Relaxed crystal structures

HgWO4 (C2/c), relaxed in PBE:
{"group": "C2/c", "cell": {"a": 11.35, "b": 6.324, "c": 5.237, "beta": 111.63}, "sites": [["Hg", "4c", 0.25, 0.25, 0], ["W", "4e", 0, 0.183, 0.25], ["O", "8f", 0.0969, 0.0907, 0.0283], ["O", "8f", 0.1137, 0.3548, 0.468]]}

WO3 (Pnma), relaxed in PBE:
{"group": "Pnma", "cell": {"a": 7.873, "b": 5.384, "c": 5.366}, "sites": [["W", "4c", 0.2182, 0.25, 0.229], ["O", "4c", 0.4962, 0.25, 0.2208], ["O", "8d", 0.2339, 0.503, 0.0028]]}

HgO (Pnma), relaxed in PBE:
{"group": "Pnma", "cell": {"a": 6.68, "b": 5.947, "c": 3.772}, "sites": [["Hg", "4c", 0.1144, 0.25, 0.2449], ["O", "4c", 0.3623, 0.25, 0.5568]]}

HgCrO4 (Cmcm), relaxed in PBE:
{"group": "Cmcm", "cell": {"a": 5.765, "b": 9.142, "c": 7.219}, "sites": [["Hg", "4a", 0, 0, 0], ["Cr", "4c", 0, 0.3573, 0.25], ["O", "8f", 0, 0.2557, 0.0657], ["O", "8g", 0.2419, 0.4639, 0.25]]}

WOBr4 (I4), relaxed in PBE:
{"group": "I4", "cell": {"a": 10.071, "c": 3.913}, "sites": [["W", "2a", 0, 0, 0.081], ["O", "2a", 0, 0, 0.5316], ["Br", "8c", 0.2367, 0.0604, 0.0159]]}

WMoO6 (Pmn21), relaxed in PBE:
{"group": "Pmn2_1", "cell": {"a": 5.381, "b": 7.923, "c": 5.354}, "sites": [["W", "2a", 0, 0.9649, 0.229], ["Mo", "2a", 0, 0.4627, 0.278], ["O", "2a", 0, 0.2477, 0.2072], ["O", "2a", 0, 0.7465, 0.283], ["O", "4b", 0.2531, 0.9805, -0.0009], ["O", "4b", 0.253, 0.4781, 0.4898]]}
